Relaxed structures: P-3m1 MgI2(0001) on R-3m RbTbS2(0001)

2 cells of MgI2(0001) on 2 of RbTbS2(0001), with [11-20] along [11-20]; the film is strained by −2.2% and −2.2% in the plane and +1.4% along its normal. The learned potential PET-MAD placed the film on the substrate, for up to three pairs of terminations. DFT then relaxed up to 6 Å on each side of the interface, with the rest of the substrate held and the rest of the film rigid, and the same atoms of each slab alone.

The interface (12 I, 6 Mg, 6 Rb, 12 S and 6 Tb atoms), relaxed in r2SCAN+rVV10:
42
Lattice="-2.031 3.5177 0 -6.0929 -3.5177 0 0 0 56" pbc="T T F"
Rb -4.089 -0.016 6.823
S -6.089 -1.168 8.893
S -2.044 -1.178 8.867
Tb -2.019 1.179 10.317
Tb -4.086 -2.357 10.362
S -4.05 0.01 11.819
S -0.018 -0.007 11.818
Rb -6.093 -1.173 14.125
Rb -2.031 -1.173 14.125
S -4.062 -2.345 16.452
S -2.031 1.173 16.452
Tb -4.062 0 17.93
Tb 0 0 17.93
S -6.093 -1.173 19.408
S -2.031 -1.173 19.408
Rb -4.062 -2.345 21.735
Rb -2.031 1.173 21.735
S -6.085 -3.509 24.052
S -4.075 -0.004 24.057
Tb -6.117 -1.182 25.547
Tb -2.014 -1.159 25.514
S -4.065 -2.342 27.011
S -2.033 1.175 27.002
Rb -4.055 0.012 28.983
I -4.057 -2.309 32.039
I -2.003 1.224 32.014
Mg -6.087 -1.134 33.749
Mg -2.005 -1.122 33.712
I -6.079 -3.473 35.44
I -4.043 0.046 35.421
I -4.05 -2.293 38.991
I -2.019 1.225 38.991
Mg -6.083 -1.119 40.688
Mg -2.021 -1.119 40.688
I -6.082 -3.465 42.383
I -4.051 0.053 42.383
I -4.042 -2.292 45.912
I -2.011 1.226 45.912
Mg -6.073 -1.118 47.601
Mg -2.011 -1.118 47.601
I -6.074 -3.464 49.287
I -4.043 0.054 49.287

The strained slab of P-3m1 MgI2(0001) alone (12 I and 6 Mg atoms), relaxed in r2SCAN+rVV10:
18
Lattice="-2.031 3.5177 0 -6.0929 -3.5177 0 0 0 30.24" pbc="T T F"
I -4.057 -2.285 6.517
I -2.026 1.232 6.517
Mg -6.088 -1.111 8.206
Mg -2.027 -1.111 8.206
I -6.088 -3.459 9.896
I -4.057 0.059 9.896
I -4.055 -2.282 13.427
I -2.024 1.236 13.427
Mg -6.088 -1.109 15.124
Mg -2.026 -1.109 15.124
I -6.087 -3.454 16.819
I -4.056 0.063 16.819
I -4.046 -2.281 20.348
I -2.015 1.237 20.348
Mg -6.078 -1.107 22.037
Mg -2.016 -1.107 22.037
I -6.079 -3.454 23.723
I -4.048 0.064 23.723
